Relaxed surfaces of SiGdAlMgN4 (I-4)

Miller indices refer to the conventional cell with roughly a = 5.1 Å, c = 7.0 Å. A slab's termination, or an adsorbate's site, needn't be the most stable one. Unless it was free, the lattice is the bulk crystal's, which may come from another functional.

A (102) slab (16 Al, 16 Gd, 16 Mg, 64 N and 16 Si atoms), relaxed in r2SCAN with the first 58 atoms held:
128
Lattice="10.2599 0 0 5.1296 12.4457 0 0 0 25.9579" pbc="T T F"
N 6.072 12.062 10.831
N 11.202 12.062 10.831
Mg 2.565 0.997 10.853
Mg 7.695 0.997 10.853
Si 2.565 4.108 10.853
Si 7.695 4.108 10.853
Al 7.695 7.22 10.853
Al 12.825 7.22 10.853
Gd 7.695 10.331 10.853
Gd 12.825 10.331 10.853
N 6.752 5.58 11.009
N 11.882 5.58 11.009
N 6.255 8.449 10.979
N 11.385 8.449 10.979
N 4.004 6.895 12.046
N 9.134 6.895 12.046
Gd 5.13 1.994 12.305
Gd 10.26 1.994 12.305
N 3.507 3.725 12.283
N 8.637 3.725 12.283
Mg 5.13 5.105 12.305
Mg 10.26 5.105 12.305
Si 5.13 8.217 12.305
Si 10.26 8.217 12.305
Al 5.13 11.328 12.305
Al 10.26 11.328 12.305
N 3.69 0.112 12.431
N 8.82 0.112 12.431
N 4.187 9.689 12.46
N 9.317 9.689 12.46
N 6.569 11.004 13.497
N 11.699 11.004 13.497
N 6.072 7.833 13.734
N 11.202 7.833 13.734
Al 2.565 2.991 13.757
Al 7.695 2.991 13.757
Gd 2.565 6.102 13.757
Gd 7.695 6.102 13.757
Mg 7.695 9.214 13.757
Mg 12.825 9.214 13.757
Si 7.695 12.325 13.757
Si 12.825 12.325 13.757
N 1.623 1.351 13.912
N 6.752 1.351 13.912
N 6.255 4.22 13.882
N 11.385 4.22 13.882
N 4.005 2.666 14.949
N 9.135 2.666 14.949
Mg 5.13 0.876 15.209
Mg 10.26 0.876 15.209
Si 5.13 3.988 15.209
Si 10.26 3.988 15.209
Al 5.13 7.099 15.209
Al 10.26 7.099 15.209
Gd 5.13 10.211 15.209
Gd 10.26 10.211 15.209
N 8.637 11.942 15.186
N 13.767 11.942 15.186
N 6.131 3.655 7.9
N 11.261 3.655 7.9
N 6.594 6.891 7.885
N 11.724 6.891 7.885
Gd 2.532 2.155 7.974
Gd 7.662 2.155 7.975
Mg 2.309 5.117 8.027
Mg 7.439 5.117 8.027
N 1.297 0.343 8.197
N 6.427 0.343 8.197
N 6.77 9.76 8.153
N 11.9 9.76 8.153
Al 7.525 11.367 8.152
Al 12.655 11.367 8.152
Si 7.4 8.24 8.319
Si 12.53 8.24 8.319
N 9.1 11.269 9.073
N 14.23 11.269 9.073
Mg 5.045 9.501 9.182
Mg 10.175 9.502 9.182
Si 5.147 0.098 9.386
Si 10.277 0.098 9.386
Al 5.156 3.131 9.359
Al 10.286 3.131 9.359
N 3.551 8.081 9.417
N 8.681 8.081 9.417
N 3.687 4.39 9.492
N 8.817 4.39 9.492
Gd 5.104 6.288 9.47
Gd 10.234 6.288 9.47
N 4.206 1.536 9.629
N 9.336 1.536 9.629
N 1.449 2.791 10.625
N 6.579 2.791 10.625
N 4.196 5.454 15.33
N 9.326 5.454 15.33
N 3.678 8.341 15.294
N 8.808 8.341 15.294
N 6.586 6.75 16.399
N 11.716 6.75 16.399
Gd 2.523 1.822 16.601
Gd 7.653 1.822 16.601
N 6.113 3.571 16.643
N 11.243 3.571 16.643
Mg 2.567 5.031 16.701
Mg 7.697 5.031 16.701
Si 7.728 8.06 16.681
Si 12.858 8.06 16.681
N 6.72 9.503 16.816
N 11.85 9.503 16.816
Al 7.679 11.104 16.754
Al 12.809 11.104 16.754
N 6.292 12.372 16.779
N 11.422 12.372 16.779
Si 10.043 12.356 17.738
Si 15.173 12.356 17.738
N 9.173 10.966 17.847
N 14.303 10.966 17.847
Al 4.839 3.09 17.891
Al 9.969 3.09 17.891
N 3.705 7.678 17.977
N 8.835 7.678 17.977
Mg 4.99 9.238 18.027
Mg 10.12 9.238 18.027
N 4.285 1.395 18.059
N 9.415 1.395 18.059
N 3.682 4.362 18.238
N 8.812 4.362 18.238
Gd 5.07 6.053 18.176
Gd 10.2 6.054 18.177

A (100) slab (10 Al, 10 Gd, 10 Mg, 40 N and 10 Si atoms), relaxed in r2SCAN:
80
Lattice="8.7145 0 0 2.675 8.2939 0 0 0 27.8905" pbc="T T F"
N 4.963 1.303 7.866
N 9.149 2.749 7.921
N 1.943 5.45 7.866
N 6.129 6.896 7.921
Gd 7.244 1.752 8.552
Si 1.363 4.012 8.604
Gd 4.225 5.899 8.552
Si 7.058 8.159 8.604
Mg 1.615 1.417 8.931
Mg 7.31 5.564 8.931
Al 4.311 2.405 9.101
Al 10.005 6.552 9.101
N 2.823 3.399 9.526
N 8.518 7.546 9.526
N 3.393 0.469 10.034
N 9.088 4.616 10.034
N 5.719 2.794 10.222
N 2.7 6.941 10.222
N 8.827 1.48 10.438
N 5.807 5.627 10.438
Si 0.048 0.004 11.341
Mg 5.74 0.969 11.289
Al 8.645 3.153 11.303
Si 5.743 4.151 11.341
Mg 2.72 5.116 11.289
Al 5.626 7.3 11.303
Gd 2.818 2.065 11.562
Gd 8.513 6.212 11.562
N 7.186 3.873 12.301
N 4.166 8.02 12.301
N 7.378 0.148 12.441
N 4.358 4.295 12.441
N 1.052 2.821 12.842
N 6.747 6.968 12.842
N 4.528 1.49 13.035
N 10.223 5.637 13.035
Si 4.354 0.002 13.944
Mg 1.372 1.003 13.944
Gd 7.213 2.084 13.944
Al 4.305 3.139 13.944
Si 10.049 4.149 13.944
Mg 7.067 5.15 13.944
Gd 4.194 6.231 13.944
Al 10 7.286 13.944
N 2.804 3.859 14.852
N 8.499 8.006 14.852
N 3.003 0.141 15.046
N 8.698 4.288 15.046
N 5.421 2.835 15.447
N 2.402 6.982 15.447
N 8.908 1.509 15.586
N 5.888 5.656 15.586
Gd 2.827 2.054 16.325
Gd 8.522 6.201 16.325
Si 8.729 0.05 16.546
Si 5.709 4.197 16.546
Mg 5.7 1.024 16.598
Al 8.67 3.119 16.584
Mg 2.68 5.171 16.598
Al 5.65 7.266 16.584
N 7.133 3.806 17.449
N 4.113 7.953 17.449
N 7.43 0.444 17.666
N 4.41 4.591 17.666
N 1.484 3.092 17.853
N 7.179 7.239 17.853
N 4.096 1.65 18.362
N 9.791 5.797 18.362
Al 3.607 3.37 18.787
Al 9.302 7.517 18.787
Mg 1.84 1.108 18.956
Mg 7.534 5.255 18.956
Si 4.232 0.072 19.284
Gd 6.906 2.216 19.334
Si 9.927 4.219 19.284
Gd 3.886 6.363 19.334
N 5.779 0.183 20.022
N 8.439 3.722 19.966
N 2.759 4.33 20.022
N 5.42 7.869 19.966

A (101) slab (8 Al, 8 Gd, 8 Mg, 32 N and 8 Si atoms, net moment 0.8 μB), relaxed in r2SCAN with the first 30 atoms held:
64
Lattice="5.1299 0 0 0 8.7145 0 0 0 31.9679" pbc="T T F"
Gd 0 2.847 12.435
Gd 2.565 7.205 12.435
N 1.44 1.115 13.18
N 4.005 5.472 13.18
Al 2.565 4.271 13.471
Al 0 8.628 13.471
N 3.508 2.777 14.165
N 0.943 7.135 14.165
Si 2.565 1.338 14.508
Si 0 5.695 14.508
N 3.69 0.005 14.704
N 1.125 4.363 14.704
Mg 0 2.761 15.545
Mg 2.565 7.119 15.545
N 1.623 1.452 15.984
N 4.188 5.81 15.984
Gd 2.565 4.185 16.582
Gd 0 8.542 16.582
N 4.005 2.453 17.327
N 1.44 6.81 17.327
Al 2.565 1.251 17.618
Al 0 5.609 17.618
N 0.943 4.115 18.312
N 3.508 8.472 18.312
Si 0 2.675 18.655
Si 2.565 7.032 18.655
N 1.126 1.343 18.851
N 3.691 5.7 18.851
Mg 2.565 4.099 19.692
Mg 0 8.456 19.692
N 4.253 3.258 7.772
Gd 4.91 5.289 8.022
Gd 2.576 1.973 8.303
N 3.733 0.048 9.091
N 1.309 4.169 9.154
Al 5.079 2.887 9.408
Al 2.664 7.339 9.461
N 3.524 5.777 9.931
N 0.902 1.477 10.063
Si 5.066 0.049 10.273
Si 2.509 4.396 10.38
N 1.079 7.42 10.366
N 3.583 3.014 10.566
Mg 2.553 1.333 11.33
Mg 0.013 5.801 11.277
N 4.205 0.051 11.819
N 1.62 4.581 11.866
N 4.189 2.796 20.124
N 1.639 7.136 20.174
Gd 0.001 5.47 20.682
Gd 2.59 1.22 20.836
N 1.396 3.774 21.404
N 3.973 8.086 21.51
Al 5.059 2.624 21.858
Al 2.583 6.858 21.883
N 3.554 5.342 22.429
N 0.88 1.063 22.453
Si 0.212 8.263 22.459
Si 2.538 3.974 22.746
N 3.509 2.525 22.84
N 1.062 6.95 22.993
Mg 0.12 5.301 23.743
Mg 1.954 1.922 23.973
N 1.449 3.862 24.101

A (110) slab (6 Al, 6 Gd, 6 Mg, 24 N and 6 Si atoms), relaxed in r2SCAN with the first 16 atoms held:
48
Lattice="5.0562 0 0 -0.297 10.108 0 0 0 24.9295" pbc="T T F"
N 1.877 1.747 11.317
N 1.728 6.801 11.317
Al 2.528 0 11.669
Mg -0.074 2.527 11.669
Al 2.38 5.054 11.669
Mg -0.223 7.581 11.669
N 4.145 4.454 12.021
N 3.997 9.508 12.021
N 1.57 4.725 13.353
N 1.422 9.779 13.353
Si 0 0 13.483
Gd 2.454 2.527 13.483
Si -0.148 5.054 13.483
Gd 2.305 7.581 13.483
N 4.677 1.709 13.612
N 4.529 6.763 13.612
N 4.456 4.34 7.771
N 4.308 9.394 7.771
Mg 2.46 5.031 7.986
Mg 2.312 10.085 7.986
Al 0.011 2.709 8.218
Al -0.137 7.763 8.218
N 1.616 1.813 8.442
N 1.467 6.867 8.442
Gd 0.055 0.093 9.749
Gd -0.094 5.147 9.749
N 4.146 2.213 9.774
Si 2.438 2.521 9.812
N 3.998 7.267 9.774
Si 2.29 7.575 9.812
N 2.062 4.215 10.008
N 1.913 9.269 10.007
N 4.404 4.307 15.058
N 4.256 9.361 15.058
Mg 2.512 0.033 15.272
Al 4.974 2.487 15.286
Mg 2.363 5.087 15.272
Al 4.826 7.541 15.286
N 1.635 1.867 15.71
N 1.487 6.921 15.71
Si 2.58 2.715 16.812
Si 2.432 7.769 16.812
N 4.146 2.11 16.98
N 3.998 7.164 16.98
N 2.127 4.261 17.243
Gd 4.816 4.933 17.197
N 1.979 9.314 17.243
Gd 4.668 9.987 17.197
